Relaxed structures from a DFT study of anatase TiO2 with 2 Nd for Ti and 1 O vacancy in 16 formula units; lowest arrangement found, stress-free

They can include metastable forms, forms that only their symmetry keeps from distorting, and reference structures, such as a clean host or a free molecule. Many lattices were held, and may come from another functional. Learned potentials proposed many of the starting structures, and made any amorphous part.

A crystal, started in the anatase structure (Nd2Ti14O31), loosely relaxed in PBEsol with the lattice free:
{"group": "P-1", "cell": {"a": 7.466, "b": 7.668, "c": 10.019, "alpha": 90.25, "beta": 92.03, "gamma": 90.07}, "sites": [["Nd", "2i", 0.1951, 0.0012, 0.1272], ["O", "1d", 0.5, 0, 0], ["O", "2i", 0.1059, 0.5024, 0.3457], ["O", "2i", 0.1252, 0.4998, 0.9236], ["O", "2i", 0.1257, 0.0002, 0.9], ["O", "2i", 0.1292, 0.9993, 0.352], ["O", "2i", 0.1314, 0.7548, 0.5822], ["O", "2i", 0.1314, 0.2482, 0.58], ["O", "2i", 0.1352, 0.2711, 0.1862], ["O", "2i", 0.1384, 0.7316, 0.1887], ["O", "2i", 0.3728, 0.2624, 0.4214], ["O", "2i", 0.3734, 0.7381, 0.4234], ["O", "2i", 0.3764, 0.4989, 0.671], ["O", "2i", 0.3787, 0.4999, 0.0768], ["O", "2i", 0.381, 0.2505, 0.8206], ["O", "2i", 0.3815, 0.7493, 0.8209], ["O", "2i", 0.3943, 0.9999, 0.6589], ["Ti", "2i", 0.1161, 0.2714, 0.3796], ["Ti", "2i", 0.1166, 0.766, 0.3822], ["Ti", "2i", 0.123, 0.5018, 0.131], ["Ti", "2i", 0.3445, 0.9998, 0.8416], ["Ti", "2i", 0.3764, 0.4993, 0.8713], ["Ti", "2i", 0.3824, 0.7391, 0.6216], ["Ti", "2i", 0.3824, 0.2555, 0.6204]]}

A crystal, started in the anatase structure (2 Nd, 31 O and 14 Ti atoms), loosely relaxed in PBEsol with the lattice free:
47
Lattice="7.6516 -0.002 0.1175 -0.0019 7.5624 -0.0084 0.1468 -0.0106 9.7038" pbc="T T T"
O 3.54 5.692 0.122
O 3.433 1.903 0.363
O 7.339 5.69 0.541
O 7.394 1.908 0.558
Nd 5.136 5.683 1.696
O 3.983 0.112 1.885
O 3.974 3.7 1.887
O 7.513 3.839 2.106
O 7.512 7.543 2.104
Ti 0.5 5.694 2.267
Ti 3.813 1.903 2.403
O 2.183 5.694 2.433
Ti 7.613 1.909 2.591
O 1.891 1.911 2.863
O 5.736 1.911 2.991
O 4.807 5.69 3.975
O 0.071 5.689 4.094
O 3.818 1.898 4.464
O 7.632 1.913 4.523
Nd 2.596 5.692 4.666
Ti 1.907 1.911 4.871
Ti 5.721 1.909 4.951
Ti 6.135 5.69 5.136
O 1.885 0.113 5.373
O 1.911 3.705 5.38
O 5.872 0.047 5.471
O 5.866 3.771 5.467
O 1.807 1.911 6.967
O 5.644 1.911 7.014
O 1.905 5.69 7.006
O 5.678 5.69 7.013
Ti 1.797 0.094 7.298
Ti 1.798 3.883 7.301
Ti 5.635 0.059 7.431
Ti 5.631 3.771 7.43
O 3.752 0.083 7.739
O 3.754 3.733 7.74
O 7.564 0.045 7.837
O 7.566 3.781 7.836
O 1.77 -0.005 9.324
O 1.774 3.816 9.328
O 5.659 3.874 9.417
O 5.659 7.485 9.407
Ti 3.605 0.003 9.69
Ti 3.611 3.729 9.692
Ti 7.546 0.052 9.777
Ti 7.552 3.736 9.774

A crystal, started in the anatase structure (Nd2Ti14O31), loosely relaxed in PBEsol with the lattice free:
{"group": "Pm", "cell": {"a": 7.56, "b": 7.62, "c": 10.193, "beta": 90.36}, "sites": [["Nd", "1a", 0.7435, 0, 0.242], ["Nd", "1b", 0.0014, 0.5, 0.0137], ["O", "1a", 0.0397, 0, 0.1767], ["O", "1a", 0.2411, 0, 0.9718], ["O", "1a", 0.2507, 0, 0.4604], ["O", "1a", 0.4505, 0, 0.1742], ["O", "1a", 0.5082, 0, 0.7843], ["O", "1a", 0.7477, 0, 0.0187], ["O", "1a", 0.7524, 0, 0.479], ["O", "1a", 0.9859, 0, 0.7713], ["O", "1b", 0.0095, 0.5, 0.7732], ["O", "1b", 0.2527, 0.5, 0.4717], ["O", "1b", 0.3039, 0.5, 0.1033], ["O", "1b", 0.4958, 0.5, 0.7975], ["O", "1b", 0.7011, 0.5, 0.0981], ["O", "1b", 0.7716, 0.5, 0.4804], ["O", "1b", 0.9975, 0.5, 0.2477], ["O", "2c", 0, 0.2445, 0.5436], ["O", "2c", 0.2503, 0.2451, 0.7042], ["O", "2c", 0.2581, 0.2533, 0.3126], ["O", "2c", 0.4957, 0.2513, 0.5542], ["O", "2c", 0.4965, 0.2549, 0.9458], ["O", "2c", 0.6901, 0.2729, 0.3228], ["O", "2c", 0.7456, 0.2611, 0.705], ["O", "2c", 0.9861, 0.2405, 0.9282], ["Ti", "1a", 0.2473, 0, 0.2674], ["Ti", "1a", 0.4697, 0, 0.9786], ["Ti", "1a", 0.9826, 0, 0.9674], ["Ti", "1b", 0.2321, 0.5, 0.2859], ["Ti", "1b", 0.5018, 0.5, 0.9928], ["Ti", "1b", 0.7623, 0.5, 0.2948], ["Ti", "2c", 0.2455, 0.2455, 0.5122], ["Ti", "2c", 0.4998, 0.25, 0.7512], ["Ti", "2c", 0.7404, 0.244, 0.5154], ["Ti", "2c", 0.9993, 0.2537, 0.7421]]}

A crystal, started in the anatase structure (2 Nd, 31 O and 14 Ti atoms), relaxed in PBEsol with the lattice free:
47
Lattice="7.6194 -0.0006 -0.0071 -0.0006 7.5651 0.0005 -0.0091 -0.0037 10.1832" pbc="T T T"
Nd 0.028 7.472 0.116
O 3.839 1.914 0.182
O 0.034 2.191 0.988
O 0.034 5.196 1.035
O 3.842 4.083 1.743
O 3.837 7.185 1.791
Nd 3.843 1.863 2.456
O 0.031 7.518 2.507
Ti 3.841 5.614 2.709
Ti 0.032 5.748 2.9
Ti 0.034 1.734 2.984
O 1.912 5.545 3.171
O 5.773 5.546 3.165
O 1.766 2.274 3.276
O 5.922 2.279 3.266
O 3.844 5.602 4.677
O 0.033 5.594 4.792
O 0.031 1.673 4.879
O 3.845 1.81 4.865
Ti 1.996 1.9 5.237
Ti 5.718 1.905 5.232
Ti 1.977 5.652 5.208
Ti 5.721 5.653 5.204
O 1.966 7.508 5.526
O 5.701 7.511 5.519
O 1.93 3.759 5.629
O 5.758 3.76 5.625
O 1.851 1.876 7.165
O 5.816 1.877 7.162
O 1.951 5.622 7.164
O 5.717 5.624 7.158
Ti 5.663 7.55 7.547
Ti 1.916 3.758 7.629
Ti 5.739 3.76 7.627
Ti 1.815 7.544 7.555
O 3.834 7.532 7.81
O 0.018 7.429 7.883
O 3.834 3.658 7.977
O 0.023 3.771 8.103
O 2.012 0.134 9.447
O 5.641 0.128 9.455
O 1.886 3.731 9.612
O 5.78 3.735 9.609
Ti 3.827 7.376 9.842
O 3.824 5.637 9.868
Ti 3.832 3.698 9.954
Ti 0.025 3.689 10.098

A crystal, started in the anatase structure (2 Nd, 31 O and 14 Ti atoms), relaxed in r2SCAN+rVV10 with the lattice free:
47
Lattice="7.6226 -0.0002 -0.0076 -0.0003 7.5633 0.0013 -0.0097 -0.0026 10.2" pbc="T T T"
Nd 0.027 7.443 0.119
O 3.841 1.908 0.176
O 0.033 2.178 0.988
O 0.034 5.168 1.053
O 3.844 4.083 1.739
O 3.838 7.168 1.788
Nd 3.845 1.853 2.456
O 0.031 7.507 2.522
Ti 3.843 5.603 2.715
Ti 0.032 5.735 2.919
Ti 0.034 1.732 2.988
O 1.913 5.533 3.184
O 5.775 5.536 3.178
O 1.762 2.281 3.279
O 5.931 2.287 3.269
O 3.846 5.598 4.692
O 0.033 5.606 4.81
O 0.031 1.677 4.888
O 3.847 1.833 4.881
Ti 1.995 1.911 5.247
Ti 5.723 1.916 5.242
Ti 1.982 5.656 5.222
Ti 5.719 5.658 5.217
O 1.973 7.513 5.532
O 5.697 7.516 5.526
O 1.921 3.765 5.643
O 5.771 3.766 5.639
O 1.841 1.882 7.176
O 5.828 1.882 7.173
O 1.967 5.628 7.179
O 5.702 5.63 7.173
Ti 1.915 3.764 7.643
Ti 5.743 3.767 7.642
Ti 1.82 7.551 7.565
Ti 5.673 7.558 7.558
O 3.835 7.556 7.822
O 0.017 7.424 7.882
O 3.835 3.648 7.988
O 0.022 3.79 8.114
O 2.008 0.131 9.459
O 5.645 0.124 9.466
O 1.885 3.725 9.628
O 5.782 3.729 9.624
Ti 3.826 7.377 9.846
O 3.824 5.636 9.863
Ti 3.833 3.697 9.966
Ti 0.024 3.676 10.12

A crystal, started in the anatase structure (2 Nd, 31 O and 14 Ti atoms), relaxed in LDA with the lattice free:
47
Lattice="7.5393 -0.0006 -0.002 -0.0007 7.4946 -0.0035 -0.0023 -0.009 10.1194" pbc="T T T"
Nd 0.027 7.366 0.112
O 3.798 1.894 0.18
O 0.03 2.144 0.978
O 0.03 5.125 1.036
O 3.8 4.049 1.727
O 3.798 7.121 1.771
Nd 3.8 1.85 2.438
O 0.029 7.437 2.49
Ti 3.799 5.566 2.694
Ti 0.031 1.721 2.943
Ti 0.03 5.679 2.882
O 1.893 5.485 3.152
O 5.706 5.485 3.151
O 1.74 2.28 3.254
O 5.861 2.281 3.251
O 3.8 5.549 4.652
O 0.03 1.634 4.839
O 3.801 1.778 4.828
O 0.03 5.537 4.766
Ti 1.954 1.872 5.197
Ti 5.653 1.874 5.195
Ti 1.949 5.588 5.178
Ti 5.654 5.589 5.177
O 1.95 7.437 5.494
O 5.644 7.438 5.492
O 1.905 3.72 5.595
O 5.695 3.72 5.594
O 1.824 1.855 7.117
O 5.772 1.855 7.116
O 1.943 5.567 7.121
O 5.653 5.568 7.119
Ti 1.866 7.476 7.505
Ti 5.678 7.478 7.502
Ti 1.907 3.719 7.579
Ti 5.686 3.72 7.579
O 0.025 7.327 7.835
O 3.796 7.456 7.768
O 3.798 3.614 7.925
O 0.028 3.734 8.051
O 1.996 0.169 9.394
O 5.594 0.171 9.396
O 1.87 3.693 9.554
O 5.724 3.693 9.553
O 3.796 5.589 9.804
Ti 3.795 7.338 9.773
Ti 3.797 3.68 9.896
Ti 0.028 3.632 10.031
